Relaxed structures: Fd-3m Bi2Ru2O7(111) on Cmc21 K2Se3(110)

2 cells of Bi2Ru2O7(111) on 2 of K2Se3(110), with [10-1] along [001]; the film is strained by +4.4% and +2.3% in the plane and −1.7% along its normal. The learned potential PET-MAD placed the film on the substrate, for up to three pairs of terminations. DFT then relaxed up to 6 Å on each side of the interface, with the rest of the substrate held and the rest of the film rigid, and the same atoms of each slab alone.

The interface (16 Bi, 32 K, 56 O, 16 Ru and 48 Se atoms), relaxed in r2SCAN+rVV10:
168
Lattice="0 7.5783 0 -12.8645 0 0 0 0 50.4" pbc="T T F"
Se -10.46 0.722 7.302
Se -4.027 0.722 7.302
K -7.274 0.115 7.536
K -0.841 0.115 7.536
Se -11.609 2.325 8.61
Se -5.177 2.325 8.61
Se -7.545 4.904 9.386
Se -1.113 4.904 9.386
K -10.81 5.759 9.426
K -4.378 5.759 9.426
Se -12.326 1.137 10.552
Se -5.894 1.137 10.552
K -9.071 2.065 10.566
K -2.639 2.065 10.566
Se -8.132 6.288 11.247
Se -1.699 6.288 11.247
Se -9.687 4.923 12.469
Se -3.255 4.923 12.469
K -12.861 3.771 12.55
K -6.429 3.771 12.55
K -11.476 7.56 13.569
K -5.044 7.56 13.569
Se -8.217 1.134 13.65
Se -1.785 1.134 13.65
Se -9.751 2.54 14.839
Se -3.319 2.54 14.839
K -8.824 5.898 15.521
K -2.392 5.898 15.521
Se -11.995 4.923 15.604
Se -5.563 4.923 15.604
Se -10.43 1.134 16.657
Se -3.998 1.134 16.657
K -7.169 2.109 16.739
K -0.737 2.109 16.739
Se -12.673 6.329 17.422
Se -6.241 6.329 17.422
Se -7.775 4.923 18.611
Se -1.343 4.923 18.611
K -10.949 3.771 18.692
K -4.517 3.771 18.692
K -9.564 7.56 19.711
K -3.132 7.56 19.711
Se -12.737 1.134 19.792
Se -6.305 1.134 19.792
Se -7.839 2.54 20.98
Se -1.407 2.54 20.98
Se -10.083 4.923 21.746
Se -3.651 4.923 21.746
K -6.912 5.898 21.663
K -0.479 5.898 21.663
Se -8.518 1.134 22.798
Se -2.086 1.134 22.798
K -11.689 2.109 22.881
K -5.257 2.109 22.881
Se -10.761 6.329 23.564
Se -4.329 6.329 23.564
K -9.037 3.771 24.833
K -2.604 3.771 24.833
Se -12.296 4.923 24.752
Se -5.863 4.923 24.752
K -1.212 7.524 25.841
Se -4.412 1.104 25.915
Se -10.777 1.163 25.896
K -7.661 7.553 25.875
Se -12.394 2.53 27.054
Se -5.923 2.507 27.132
Se -1.822 4.745 27.826
K -11.439 5.887 27.826
K -5.182 5.752 27.918
Se -6.655 1.031 28.847
Se -0.087 1.02 28.818
K -3.298 1.578 29.002
K -9.785 2.007 28.988
Se -8.463 5.179 29.072
Se -2.578 5.67 29.874
K -0.198 3.541 30.779
Se -9.244 6.847 30.816
K -6.624 3.427 31.004
Se -11.56 6.308 31.099
Se -3.571 3.881 31.257
O -7.271 0.942 32.823
O -7.112 5.611 32.821
O -0.898 1.97 32.856
O -11.236 3.286 32.874
Bi -9.097 2.844 33.019
O -0.925 4.837 33.016
O -4.783 7.07 33.001
Bi -2.076 6.685 33.12
Ru -8.459 6.905 33.163
Ru -2.247 3.29 33.332
Ru -11.781 5.29 33.306
Ru -5.428 1.235 33.405
Ru -12.031 1.456 33.366
Ru -5.331 5.259 33.368
O -9.984 0.957 33.492
O -5.927 3.258 33.735
O -9.882 5.61 33.682
O -3.55 1.838 33.772
O -12.611 7.104 33.798
O -3.375 4.926 33.886
O -8.738 3.092 35.051
O -8.158 7.155 35.121
O -12.084 1.788 35.188
O -1.767 3.166 35.224
O -11.985 4.835 35.229
O -5.636 5.529 35.218
O -2.211 7.058 35.208
O -5.603 1.091 35.294
Bi -6.44 3.308 35.895
Bi -3.136 1.5 36.08
Bi -9.782 5.018 36.141
Bi -0.046 6.951 36.12
Bi -9.513 1.204 36.222
Ru -0.027 3.27 36.174
Ru -6.483 7.064 36.187
Bi -3.302 5.259 36.292
O -4.372 3.289 36.708
O -10.748 6.922 36.746
O -7.442 0.963 37.147
O -11.123 3.362 37.134
O -0.939 4.799 37.132
O -0.851 1.798 37.178
O -7.252 5.642 37.208
O -4.729 7.02 37.153
O -3.02 1.03 38.562
O -9.406 1.87 38.568
O -6.839 3.275 38.635
O -9.453 4.819 38.562
O -2.974 5.659 38.568
O -0.406 7.064 38.635
Ru -1.075 1.429 39.048
Ru -10.705 3.296 39.044
Ru -7.507 5.218 39.048
Ru -4.272 7.085 39.044
Ru -7.554 1.365 39.069
Bi -4.632 3.044 39.141
Ru -1.121 5.154 39.069
Bi -11.064 6.833 39.141
O -5.593 1.031 39.402
O -12.026 4.82 39.402
O -1.644 3.275 39.519
O -8.076 7.064 39.519
O -12.015 1.777 39.557
O -5.583 5.566 39.557
O -1.36 1.036 40.944
O -10.246 3.205 40.881
O -7.792 4.825 40.944
O -3.814 6.994 40.881
O -7.679 1.886 41.006
O -1.246 5.675 41.006
O -4.704 3.176 41.347
O -11.136 6.965 41.347
Bi -11.703 1.642 41.853
Bi -2.184 2.87 41.861
Bi -5.271 5.431 41.853
Bi -8.616 6.659 41.861
Ru -8.748 3.289 42.12
Ru -2.316 7.078 42.12
Bi -5.943 1.694 42.36
Bi -12.376 5.483 42.36
O -0.189 3.212 42.54
O -6.621 7.001 42.54
O -2.971 1.044 42.922
O -9.403 4.833 42.922
O -9.596 1.935 42.974
O -3.164 5.724 42.974
O -7.085 3.338 43.088
O -0.653 7.128 43.088

The strained slab of Fd-3m Bi2Ru2O7(111) alone (16 Bi, 56 O and 16 Ru atoms), relaxed in r2SCAN+rVV10:
88
Lattice="0 7.5783 0 -12.8645 0 0 0 0 24" pbc="T T F"
O -7.305 0.99 6.965
O -0.873 1.749 6.988
Bi -8.784 2.858 7.031
O -11.092 3.224 7.011
O -0.645 4.544 6.955
O -7.068 5.789 6.995
O -4.657 7.102 7.011
Bi -2.362 7.42 7.042
Ru -2.031 3.325 7.324
Ru -11.768 5.09 7.348
Ru -8.467 6.995 7.332
O -9.86 0.983 7.437
Ru -5.412 1.329 7.416
Ru -11.853 1.419 7.422
Ru -5.329 5.235 7.357
O -3.413 1.745 7.511
O -3.465 4.673 7.455
O -9.893 5.643 7.509
O -5.983 3.297 7.738
O -12.427 7.027 7.735
O -8.612 3.1 9.107
O -2.19 7.112 9.104
O -5.579 1.059 9.241
O -12.013 1.737 9.227
O -1.768 3.257 9.21
O -11.974 4.839 9.225
O -5.533 5.506 9.23
O -8.199 7.085 9.214
Bi -6.397 3.356 9.961
Bi -12.841 6.927 9.974
Ru -12.858 3.268 10.146
Bi -9.612 5.088 10.239
Ru -6.429 7.067 10.155
Bi -9.525 1.311 10.328
Bi -3.068 1.458 10.255
Bi -3.199 5.249 10.303
O -4.271 3.318 10.743
O -10.714 6.936 10.742
O -7.403 0.956 11.145
O -0.915 1.81 11.136
O -11.075 3.337 11.127
O -0.928 4.819 11.099
O -7.309 5.539 11.105
O -4.652 7.044 11.132
O -2.988 1.033 12.552
O -9.374 1.874 12.558
O -6.806 3.279 12.624
O -9.42 4.822 12.552
O -2.941 5.663 12.558
O -0.374 7.068 12.624
Ru -1.042 1.433 13.038
Ru -10.672 3.3 13.033
Ru -7.474 5.222 13.038
Ru -4.24 7.089 13.033
Ru -7.521 1.369 13.058
Bi -4.6 3.048 13.131
Ru -1.089 5.158 13.058
Bi -11.032 6.837 13.131
O -5.561 1.035 13.392
O -11.993 4.824 13.392
O -11.982 1.78 13.547
O -1.612 3.279 13.509
O -5.55 5.57 13.547
O -8.044 7.068 13.509
O -1.327 1.039 14.934
O -10.213 3.209 14.87
O -7.76 4.829 14.934
O -3.781 6.998 14.87
O -7.646 1.889 14.996
O -1.214 5.678 14.996
O -4.671 3.179 15.337
O -11.104 6.968 15.337
Bi -11.671 1.645 15.843
Bi -5.238 5.434 15.843
Bi -2.152 2.874 15.851
Bi -8.584 6.663 15.851
Ru -8.716 3.293 16.11
Ru -2.284 7.082 16.11
Bi -5.911 1.697 16.35
Bi -12.343 5.487 16.35
O -0.157 3.216 16.53
O -6.589 7.005 16.53
O -2.938 1.048 16.912
O -9.371 4.837 16.912
O -9.564 1.938 16.964
O -3.131 5.728 16.964
O -7.053 3.342 17.078
O -0.621 7.131 17.078

The interface (16 Bi, 32 K, 56 O, 16 Ru and 48 Se atoms), relaxed in r2SCAN+rVV10:
168
Lattice="0 7.5783 0 -12.8645 0 0 0 0 50.4" pbc="T T F"
Se -10.46 0.722 7.48
Se -4.027 0.722 7.48
K -7.274 0.115 7.714
K -0.841 0.115 7.714
Se -11.609 2.325 8.788
Se -5.177 2.325 8.788
Se -7.545 4.904 9.563
Se -1.113 4.904 9.563
K -10.81 5.759 9.604
K -4.378 5.759 9.604
Se -12.326 1.137 10.73
Se -5.894 1.137 10.73
K -9.071 2.065 10.744
K -2.639 2.065 10.744
Se -8.132 6.288 11.424
Se -1.699 6.288 11.424
Se -9.687 4.923 12.647
Se -3.255 4.923 12.647
K -12.861 3.771 12.728
K -6.429 3.771 12.728
K -11.476 7.56 13.747
K -5.044 7.56 13.747
Se -8.217 1.134 13.828
Se -1.785 1.134 13.828
Se -9.751 2.54 15.016
Se -3.319 2.54 15.016
K -8.824 5.898 15.699
K -2.392 5.898 15.699
Se -11.995 4.923 15.782
Se -5.563 4.923 15.782
Se -10.43 1.134 16.834
Se -3.998 1.134 16.834
K -7.169 2.109 16.917
K -0.737 2.109 16.917
Se -12.673 6.329 17.6
Se -6.241 6.329 17.6
Se -7.775 4.923 18.788
Se -1.343 4.923 18.788
K -10.949 3.771 18.869
K -4.517 3.771 18.869
K -9.564 7.56 19.889
K -3.132 7.56 19.889
Se -12.737 1.134 19.969
Se -6.305 1.134 19.969
Se -7.839 2.54 21.158
Se -1.407 2.54 21.158
K -6.912 5.898 21.841
K -0.479 5.898 21.841
Se -10.083 4.923 21.923
Se -3.651 4.923 21.923
Se -8.518 1.134 22.976
Se -2.086 1.134 22.976
K -11.689 2.109 23.059
K -5.257 2.109 23.059
Se -10.761 6.329 23.741
Se -4.329 6.329 23.741
Se -12.296 4.923 24.93
Se -5.863 4.923 24.93
K -9.037 3.771 25.011
K -2.604 3.771 25.011
K -7.641 7.556 25.997
K -1.185 0.03 26.056
Se -4.315 1.135 26.122
Se -10.829 1.156 26.185
Se -5.887 2.476 27.32
Se -12.364 2.554 27.386
K -4.987 5.905 27.898
Se -8.139 4.81 27.984
Se -1.807 4.975 28.033
K -11.415 5.904 28.013
Se -6.595 0.958 29.03
Se -0.142 1.156 29.217
K -9.758 1.908 29.332
K -3.471 2.011 29.646
Se -2.377 6.446 29.802
Se -8.695 6.112 29.885
K -6.815 3.579 30.824
K -0.655 4.024 30.918
Se -4.002 5.176 31.035
Se -10.274 4.791 31.07
O -5.268 0.976 32.767
O -7.915 2.395 32.805
O -11.919 6.957 32.772
O -2.294 2.459 32.933
O -1.517 5.643 32.892
O -5.418 3.78 33.029
O -12.004 4.143 33.029
Bi -6.286 6.579 33.208
Bi -3.255 4.227 33.649
Bi -9.398 3.852 33.652
O -8.293 5.726 33.708
Ru -12.783 5.818 33.835
Bi -3.272 0.627 33.895
Ru -6.29 2.273 33.884
Bi -0.013 2.35 33.987
Bi -9.613 7.399 34.101
O -4.638 6.371 34.544
O -10.751 2.032 34.617
O -7.155 0.492 34.699
O -4.531 2.093 34.903
O -0.702 4.209 34.949
O -10.992 5.825 34.883
O -0.613 7.059 35.015
O -7.055 3.314 35.141
O -2.86 0.56 36.269
O -0.276 2.007 36.338
O -9.267 7.202 36.303
O -9.356 4.231 36.407
O -2.8 3.412 36.51
O -6.716 5.811 36.543
Bi -4.532 6.019 36.697
Ru -7.394 0.108 36.803
Ru -0.902 0.055 36.776
Ru -4.113 2.094 36.839
Bi -10.686 2.32 36.756
Ru -7.366 3.897 36.823
Ru -1.003 3.889 36.845
Ru -10.614 5.8 36.834
O -5.426 0.49 37.2
O -11.872 4.237 37.211
O -8.011 2.001 37.295
O -5.433 3.535 37.307
O -1.536 5.786 37.324
O -11.918 7.183 37.286
O -1.23 0.45 38.704
O -3.711 2.058 38.701
O -1.138 3.523 38.724
O -7.663 4.239 38.704
O -10.143 5.847 38.701
O -7.57 7.312 38.724
O -10.636 2.067 39.215
O -4.204 5.856 39.215
Bi -8.395 2.217 39.541
Bi -1.963 6.006 39.541
Ru -2.028 2.013 39.694
Ru -8.46 5.803 39.694
Bi -11.514 0.08 39.867
Bi -5.368 0.082 39.868
Bi -11.8 3.871 39.868
Bi -5.082 3.869 39.867
O -2.879 0.426 40.619
O -0.22 2.035 40.616
O -9.311 4.215 40.619
O -6.652 5.824 40.616
O -2.923 3.525 40.657
O -9.355 7.314 40.657
O -6.381 2.093 40.824
O -12.813 5.882 40.824
O -11.409 3.456 42.127
O -4.976 7.245 42.127
O -11.414 0.516 42.195
O -4.982 4.306 42.195
Ru -3.104 0.22 42.505
Ru -12.751 2.032 42.506
O -8.851 2.011 42.491
Ru -9.537 4.009 42.505
Ru -6.319 5.821 42.506
O -2.419 5.801 42.491
Ru -3.005 3.757 42.557
Ru -9.437 7.547 42.557
O -1.144 0.493 42.88
O -3.515 1.993 42.931
Bi -6.727 2.249 42.888
O -1.139 3.446 42.914
O -7.576 4.282 42.88
O -9.947 5.782 42.931
Bi -0.294 6.038 42.888
O -7.571 7.236 42.914

The strained slab of Fd-3m Bi2Ru2O7(111) alone (16 Bi, 56 O and 16 Ru atoms), relaxed in r2SCAN+rVV10:
88
Lattice="0 7.5783 0 -12.8645 0 0 0 0 24" pbc="T T F"
O -5.413 3.313 6.931
O -11.668 4.764 6.949
O -1.33 6.11 7.047
O -5.502 0.54 7.124
O -7.977 1.942 7.13
O -11.73 7.567 7.056
Bi -12.72 2.884 7.446
O -8.604 6.27 7.405
O -1.953 2.014 7.64
Ru -6.253 2.132 7.949
Ru -12.533 6.273 7.874
Bi -6.313 6.298 7.856
Bi -2.738 0.046 8.139
Bi -9.649 4.416 8.098
Bi -9.265 0.512 8.203
Bi -3.161 3.662 8.278
O -11.043 2.59 8.73
O -4.264 5.878 8.794
O -0.752 4.234 8.911
O -7.147 0.436 9.046
O -4.539 2.063 9.06
O -10.999 5.887 9.08
O -0.696 7.267 9.124
O -6.971 3.317 9.176
O -9.29 4.33 10.43
O -2.817 0.496 10.488
O -2.825 3.479 10.496
O -6.66 5.806 10.508
O -9.192 7.242 10.55
O -0.266 2.027 10.7
Bi -10.944 2.258 10.859
Ru -7.304 3.851 10.929
Bi -4.437 5.892 10.924
Ru -7.346 0.107 11.016
Ru -0.879 0.097 10.988
Ru -4.128 2.002 10.987
Ru -0.923 3.905 10.968
Ru -10.543 5.875 10.998
O -5.399 0.465 11.344
O -5.407 3.503 11.44
O -11.828 4.278 11.38
O -1.468 5.796 11.429
O -11.857 7.293 11.385
O -7.885 1.994 11.478
O -1.19 0.457 12.858
O -3.67 2.065 12.855
O -1.097 3.53 12.878
O -7.622 4.246 12.858
O -10.103 5.854 12.855
O -7.529 7.319 12.878
O -10.595 2.074 13.37
O -4.163 5.863 13.37
Bi -8.354 2.224 13.696
Bi -1.922 6.013 13.696
Ru -1.987 2.021 13.848
Ru -8.419 5.81 13.848
Bi -11.473 0.087 14.021
Bi -5.327 0.089 14.022
Bi -11.759 3.878 14.022
Bi -5.041 3.876 14.021
O -2.838 0.433 14.773
O -0.179 2.042 14.77
O -2.882 3.532 14.812
O -9.27 4.222 14.773
O -6.611 5.831 14.77
O -9.314 7.321 14.812
O -6.34 2.1 14.978
O -12.772 5.889 14.978
O -11.373 0.523 16.349
O -11.368 3.463 16.281
O -4.941 4.313 16.349
O -4.936 7.252 16.281
O -8.81 2.018 16.645
O -2.378 5.808 16.645
Ru -3.064 0.227 16.66
Ru -12.71 2.039 16.66
Ru -2.964 3.765 16.712
Ru -9.496 4.016 16.66
Ru -6.278 5.829 16.66
Ru -9.396 7.554 16.712
O -1.103 0.5 17.034
Bi -6.686 2.256 17.042
O -7.535 4.289 17.034
Bi -0.254 6.045 17.042
O -3.474 2 17.086
O -1.098 3.454 17.068
O -9.906 5.789 17.086
O -7.53 7.243 17.068
